Relaxed structures from a DFT study of the CsCl-type RuAl(110) / 7 atomic planes of N-terminated rock-salt TaN(111) / CsCl-type RuAl(110) junction

They can include metastable forms and reference structures, such as a clean host or a free molecule. Learned potentials proposed many of the starting structures, and made any amorphous part.

The stack (78 Al, 48 N, 78 Ru and 36 Ta atoms), relaxed in r2SCAN under constraints:
240
Lattice="6.05 0 0 0 16.6345 0 0 0 41" pbc="T T F"
Al 1.512 0 6.5
Al 4.537 0 6.5
Ru 0 2.079 6.5
Ru 3.025 2.079 6.5
Al 1.512 4.159 6.5
Al 4.537 4.159 6.5
Ru 0 6.238 6.5
Ru 3.025 6.238 6.5
Al 1.512 8.317 6.5
Al 4.537 8.317 6.5
Ru 0 10.397 6.5
Ru 3.025 10.397 6.5
Al 1.512 12.476 6.5
Al 4.537 12.476 6.5
Ru 0 14.555 6.5
Ru 3.025 14.555 6.5
Ru 0 0 8.607
Ru 3.025 0 8.607
Al 1.512 2.079 8.607
Al 4.537 2.079 8.607
Ru 0 4.159 8.607
Ru 3.025 4.159 8.607
Al 1.512 6.238 8.607
Al 4.537 6.238 8.607
Ru 0 8.317 8.607
Ru 3.025 8.317 8.607
Al 1.512 10.397 8.607
Al 4.537 10.397 8.607
Ru 0 12.476 8.607
Ru 3.025 12.476 8.607
Al 1.512 14.555 8.607
Al 4.537 14.555 8.607
Al 1.512 0.014 10.728
Al 4.537 0.014 10.728
Ru 0 2.104 10.685
Ru 3.025 2.104 10.685
Al 1.513 4.167 10.716
Al 4.538 4.167 10.716
Ru 0 6.229 10.672
Ru 3.025 6.229 10.672
Al 1.513 8.301 10.711
Al 4.538 8.301 10.711
Ru 0 10.381 10.686
Ru 3.025 10.381 10.686
Al 1.512 12.478 10.719
Al 4.537 12.478 10.719
Ru 3.024 14.57 10.713
Ru 6.049 14.57 10.713
Al 1.514 2.069 12.721
Al 4.539 2.069 12.722
Al 1.513 6.172 12.705
Al 4.538 6.172 12.705
Al 1.513 10.34 12.761
Al 4.538 10.34 12.76
Al 1.51 14.565 12.787
Al 4.535 14.565 12.787
Ru 0 0.074 12.903
Ru 3.025 0.074 12.903
Ru 3.024 4.138 12.913
Ru 6.049 4.138 12.913
Ru 0.002 8.186 12.872
Ru 3.027 8.186 12.872
Ru 3.024 12.437 12.856
Ru 6.049 12.437 12.856
Ru 0.005 10.181 14.814
Ru 3.03 10.181 14.814
Al 1.511 12.516 14.815
Al 4.536 12.517 14.815
Al 1.511 0.249 14.921
Al 4.536 0.249 14.921
Ru 0.008 2.572 14.871
Ru 3.033 2.572 14.871
Al 1.516 8.041 14.877
Al 4.541 8.041 14.877
Ru 3.019 14.644 14.932
Ru 6.044 14.644 14.932
N 0.008 4.154 16.268
N 3.033 4.154 16.267
N 1.528 6.956 16.474
N 4.553 6.956 16.475
N 1.493 0.937 16.721
N 4.518 0.937 16.721
N 0.018 9.434 16.678
N 3.042 9.434 16.678
N 1.501 12.07 16.664
N 4.526 12.07 16.663
N 3.006 15.254 16.835
N 6.031 15.254 16.835
Ta 1.521 2.998 17.115
Ta 4.546 2.998 17.115
Ta 1.496 14.035 17.305
Ta 4.521 14.035 17.304
Ta 0.013 5.822 17.359
Ta 3.037 5.822 17.358
Ta 3.013 11.177 17.736
Ta 6.038 11.177 17.735
Ta 1.53 8.653 17.896
Ta 4.554 8.653 17.896
Ta 3 0.3 18.015
Ta 6.025 0.3 18.015
N 1.526 4.83 18.558
N 4.551 4.83 18.557
N 0.001 2.345 18.735
N 3.026 2.345 18.735
N 2.998 13.232 18.784
N 6.023 13.232 18.784
N 0.016 7.484 18.951
N 3.041 7.484 18.951
N 1.503 10.615 19.121
N 4.528 10.616 19.12
N 1.482 15.823 19.115
N 4.507 15.823 19.116
Ta 0.015 4.167 20.034
Ta 3.04 4.167 20.034
Ta 1.518 1.242 20.197
Ta 4.543 1.242 20.197
Ta 1.524 6.479 20.174
Ta 4.549 6.478 20.173
Ta 3.025 9.469 20.235
Ta 6.047 9.469 20.235
Ta 1.478 12.53 20.277
Ta 4.503 12.531 20.277
Ta 3.011 14.834 20.327
Ta 6.036 14.834 20.326
N 1.526 3.245 21.295
N 4.551 3.245 21.294
N 2.985 0.129 21.431
N 6.01 0.129 21.431
N 1.539 8.32 21.364
N 4.563 8.318 21.365
N 2.998 11.428 21.399
N 6.023 11.428 21.399
N 0.04 5.801 21.691
N 3.066 5.801 21.691
N 1.464 14.134 21.84
N 4.489 14.134 21.84
Ta 0.018 2.128 22.397
Ta 3.043 2.129 22.397
Ta 1.475 10.343 22.544
Ta 4.5 10.343 22.544
Ta 0.035 7.872 22.807
Ta 3.06 7.872 22.807
Ta 1.436 16.15 22.847
Ta 4.461 16.15 22.847
Ta 1.58 5.014 23.152
Ta 4.604 5.015 23.152
Ta 2.93 13.31 23.292
Ta 5.955 13.311 23.292
N 0.072 3.77 23.61
N 3.097 3.77 23.61
N 1.514 1.366 23.742
N 4.539 1.365 23.742
N 1.426 12.05 23.666
N 4.451 12.05 23.666
N 1.508 6.949 23.934
N 4.533 6.95 23.935
N 3 9.661 23.887
N 6.024 9.661 23.887
N 2.993 15.319 23.985
N 6.018 15.319 23.985
Ru 0.77 0.061 25.514
Ru 3.795 0.061 25.514
Ru 0.481 4.242 25.538
Ru 3.506 4.242 25.538
Ru 0.7 8.348 25.53
Ru 3.725 8.348 25.53
Al 2.126 2.16 25.569
Al 5.151 2.16 25.569
Al 2.389 10.484 25.629
Al 5.414 10.484 25.629
Ru 1.021 12.585 25.593
Ru 4.046 12.585 25.593
Al 2.132 6.283 25.735
Al 5.157 6.283 25.735
Al 2.38 14.626 25.782
Al 5.404 14.626 25.782
Ru 0.703 2.158 27.646
Ru 3.728 2.158 27.646
Al 2.258 0.101 27.684
Al 5.283 0.101 27.684
Al 2.169 4.236 27.749
Al 5.194 4.236 27.749
Ru 0.692 6.315 27.73
Ru 3.717 6.315 27.73
Al 2.26 8.391 27.685
Al 5.285 8.391 27.685
Ru 0.797 10.46 27.669
Ru 3.822 10.46 27.669
Al 2.362 12.558 27.78
Al 5.387 12.558 27.78
Ru 0.806 14.654 27.751
Ru 3.831 14.654 27.751
Ru 0.748 0.084 29.824
Ru 3.773 0.084 29.824
Al 2.241 2.154 29.789
Al 5.266 2.154 29.789
Ru 0.714 4.224 29.836
Ru 3.739 4.224 29.836
Al 2.239 6.305 29.836
Al 5.264 6.305 29.836
Ru 0.751 8.389 29.822
Ru 3.776 8.389 29.822
Al 2.285 10.464 29.805
Al 5.31 10.464 29.805
Ru 0.79 12.541 29.843
Ru 3.815 12.541 29.843
Al 2.287 14.63 29.847
Al 5.312 14.63 29.847
Al 2.264 0.07 31.92
Al 5.289 0.07 31.92
Ru 0.751 2.15 31.92
Ru 3.776 2.15 31.92
Al 2.264 4.229 31.92
Al 5.289 4.229 31.92
Ru 0.751 6.308 31.92
Ru 3.776 6.308 31.92
Al 2.264 8.388 31.92
Al 5.289 8.388 31.92
Ru 0.751 10.467 31.92
Ru 3.776 10.467 31.92
Al 2.264 12.546 31.92
Al 5.289 12.546 31.92
Ru 0.751 14.626 31.92
Ru 3.776 14.626 31.92
Ru 0.751 0.07 34.026
Ru 3.776 0.07 34.026
Al 2.264 2.15 34.026
Al 5.289 2.15 34.026
Ru 0.751 4.229 34.026
Ru 3.776 4.229 34.026
Al 2.264 6.308 34.026
Al 5.289 6.308 34.026
Ru 0.751 8.388 34.026
Ru 3.776 8.388 34.026
Al 2.264 10.467 34.026
Al 5.289 10.467 34.026
Ru 0.751 12.546 34.026
Ru 3.776 12.546 34.026
Al 2.264 14.626 34.026
Al 5.289 14.626 34.026

One of the parted halves (40 Al, 48 N, 40 Ru and 36 Ta atoms), relaxed in r2SCAN with the first 32 atoms held:
164
Lattice="6.05 0 0 0 16.6345 0 0 0 41" pbc="T T F"
Al 1.512 0 6.5
Al 4.537 0 6.5
Ru 0 2.079 6.5
Ru 3.025 2.079 6.5
Al 1.512 4.159 6.5
Al 4.537 4.159 6.5
Ru 0 6.238 6.5
Ru 3.025 6.238 6.5
Al 1.512 8.317 6.5
Al 4.537 8.317 6.5
Ru 0 10.397 6.5
Ru 3.025 10.397 6.5
Al 1.512 12.476 6.5
Al 4.537 12.476 6.5
Ru 0 14.555 6.5
Ru 3.025 14.555 6.5
Ru 0 0 8.607
Ru 3.025 0 8.607
Al 1.512 2.079 8.607
Al 4.537 2.079 8.607
Ru 0 4.159 8.607
Ru 3.025 4.159 8.607
Al 1.512 6.238 8.607
Al 4.537 6.238 8.607
Ru 0 8.317 8.607
Ru 3.025 8.317 8.607
Al 1.512 10.397 8.607
Al 4.537 10.397 8.607
Ru 0 12.476 8.607
Ru 3.025 12.476 8.607
Al 1.512 14.555 8.607
Al 4.537 14.555 8.607
Al 1.489 0 10.725
Al 4.514 0 10.724
Ru 2.986 2.073 10.689
Ru 6.011 2.073 10.688
Al 1.489 4.158 10.687
Al 4.514 4.158 10.687
Ru 0.002 6.244 10.703
Ru 3.027 6.244 10.703
Al 1.535 8.316 10.725
Al 4.561 8.316 10.725
Ru 0.038 10.39 10.688
Ru 3.063 10.389 10.688
Al 1.536 12.474 10.686
Al 4.561 12.474 10.687
Ru 3.023 14.561 10.702
Ru 6.048 14.561 10.702
Al 1.414 2.09 12.765
Al 4.44 2.09 12.764
Ru 2.97 4.174 12.79
Ru 5.995 4.174 12.791
Al 1.514 6.25 12.844
Al 4.54 6.25 12.843
Al 1.61 10.406 12.764
Al 4.634 10.406 12.763
Ru 0.055 12.49 12.789
Ru 3.079 12.491 12.789
Al 1.51 14.567 12.841
Al 4.534 14.567 12.841
Ru 2.973 0 12.862
Ru 5.997 0 12.861
Ru 0.051 8.317 12.863
Ru 3.077 8.317 12.863
Al 1.388 4.156 14.785
Al 4.414 4.157 14.782
Al 1.636 12.471 14.782
Al 4.66 12.472 14.779
Al 1.375 0.021 14.895
Al 4.4 0.018 14.9
Al 1.649 8.335 14.898
Al 4.674 8.332 14.903
Ru 2.759 2.117 14.964
Ru 5.782 2.119 14.966
Ru 2.987 6.205 15.004
Ru 6.013 6.205 15.007
Ru 0.267 10.432 14.963
Ru 3.294 10.434 14.965
Ru 0.036 14.522 15.002
Ru 3.06 14.523 15.005
N 0.774 4.833 16.624
N 3.793 4.842 16.616
N 2.25 13.152 16.615
N 5.282 13.159 16.608
N 2.239 7.502 16.664
N 5.264 7.492 16.673
N 0.787 15.818 16.659
N 3.812 15.81 16.666
N 2.371 1.634 16.893
N 5.384 1.625 16.888
N 0.655 9.948 16.892
N 3.692 9.939 16.886
Ta 0.853 2.843 17.317
Ta 3.886 2.856 17.313
Ta 2.172 11.159 17.311
Ta 5.189 11.172 17.308
Ta 2.323 5.74 17.736
Ta 0.701 14.052 17.733
Ta 5.347 5.718 17.758
Ta 3.727 14.031 17.75
Ta 0.712 8.225 17.997
Ta 3.74 8.221 18.001
Ta 2.311 16.54 17.992
Ta 5.333 16.536 17.994
N 5.34 3.664 18.845
N 3.736 11.989 18.83
N 2.319 3.659 18.885
N 0.708 11.984 18.872
N 3.812 1.046 19.131
N 0.792 1.068 19.103
N 2.233 9.391 19.109
N 5.262 9.366 19.138
N 0.814 6.223 19.204
N 3.821 6.222 19.201
N 2.212 14.542 19.197
N 5.251 14.54 19.196
Ta 2.286 7.422 20.209
Ta 5.315 7.413 20.198
Ta 0.739 15.735 20.204
Ta 3.762 15.728 20.192
Ta 2.285 2.004 20.306
Ta 5.321 2.01 20.317
Ta 0.737 10.334 20.309
Ta 3.755 10.339 20.324
Ta 0.747 4.384 20.384
Ta 3.83 4.384 20.392
Ta 2.285 12.701 20.368
Ta 5.246 12.698 20.373
N 0.734 13.881 21.546
N 5.319 5.522 21.592
N 2.291 5.576 21.554
N 0.756 8.285 21.563
N 3.775 8.288 21.566
N 3.758 13.832 21.587
N 2.268 16.586 21.56
N 5.299 16.59 21.565
N 0.821 2.508 21.731
N 3.76 2.513 21.726
N 2.192 10.854 21.738
N 5.324 10.858 21.737
Ta 5.317 3.454 22.842
Ta 3.757 11.756 22.858
Ta 3.815 0.654 23.046
Ta 0.753 6.115 23.01
Ta 3.807 6.102 23.003
Ta 5.26 8.963 23.044
Ta 2.268 14.438 22.999
Ta 5.268 14.426 22.994
Ta 0.754 0.641 23.072
Ta 2.285 3.344 23.057
Ta 2.27 8.949 23.067
Ta 0.739 11.655 23.094
N 2.282 7.191 23.843
N 0.744 15.505 23.837
N 3.773 15.528 23.844
N 2.279 1.596 23.945
N 5.308 1.639 23.872
N 0.812 4.439 23.894
N 3.766 4.432 23.893
N 5.301 7.214 23.852
N 3.767 9.961 23.874
N 2.218 12.763 23.892
N 5.303 12.758 23.893
N 0.746 9.911 23.958

One of the parted halves (40 Al and 40 Ru atoms), relaxed in r2SCAN with the first 32 atoms held:
80
Lattice="6.05 0 0 0 16.6345 0 0 0 41" pbc="T T F"
Al 3.024 0.112 32.045
Al 6.049 0.112 32.045
Ru 1.512 2.191 32.045
Ru 4.536 2.191 32.045
Al 3.024 4.27 32.045
Al 6.049 4.27 32.045
Ru 1.512 6.35 32.045
Ru 4.536 6.35 32.045
Al 3.024 8.429 32.045
Al 6.049 8.429 32.045
Ru 1.512 10.508 32.045
Ru 4.536 10.508 32.045
Al 3.024 12.587 32.045
Al 6.049 12.587 32.045
Ru 1.512 14.667 32.045
Ru 4.536 14.667 32.045
Ru 1.512 0.112 34.152
Ru 4.536 0.112 34.152
Al 3.024 2.191 34.152
Al 6.049 2.191 34.152
Ru 1.512 4.27 34.152
Ru 4.536 4.27 34.152
Al 3.024 6.35 34.152
Al 6.049 6.35 34.152
Ru 1.512 8.429 34.152
Ru 4.536 8.429 34.152
Al 3.024 10.508 34.152
Al 6.049 10.508 34.152
Ru 1.512 12.587 34.152
Ru 4.536 12.587 34.152
Al 3.024 14.667 34.152
Al 6.049 14.667 34.152
Ru 1.511 0.11 25.755
Ru 4.536 0.11 25.753
Al 3.024 2.189 25.788
Al 6.049 2.189 25.788
Ru 1.512 4.269 25.752
Ru 4.536 4.268 25.755
Al 3.024 6.348 25.788
Al 6.049 6.348 25.788
Ru 1.512 8.427 25.754
Ru 4.537 8.427 25.752
Al -0.001 10.507 25.788
Al 3.024 10.506 25.788
Ru 1.512 12.586 25.753
Ru 4.536 12.586 25.754
Al 3.024 14.666 25.788
Al 6.049 14.665 25.788
Al 3.025 0.111 27.839
Al 6.048 0.111 27.839
Al 0 4.27 27.838
Al 3.023 4.269 27.839
Al 3.024 8.428 27.838
Al 6.048 8.429 27.838
Al 0 12.586 27.838
Al 3.023 12.587 27.839
Ru 1.511 2.189 27.871
Ru 4.537 2.191 27.872
Ru 1.511 6.35 27.871
Ru 4.536 6.348 27.871
Ru 1.512 10.507 27.871
Ru 4.536 10.508 27.871
Ru 1.511 14.666 27.871
Ru 4.536 14.665 27.871
Ru 1.511 0.111 29.946
Ru 4.536 0.111 29.946
Ru 1.511 4.27 29.946
Ru 4.536 4.27 29.946
Ru 1.511 8.429 29.946
Ru 4.536 8.429 29.946
Ru 1.511 12.587 29.946
Ru 4.537 12.587 29.946
Al 3.024 2.191 29.959
Al 6.049 2.191 29.959
Al 3.024 6.349 29.959
Al 6.049 6.349 29.959
Al 3.024 10.508 29.959
Al 6.049 10.508 29.958
Al 3.024 14.666 29.958
Al 6.049 14.666 29.959
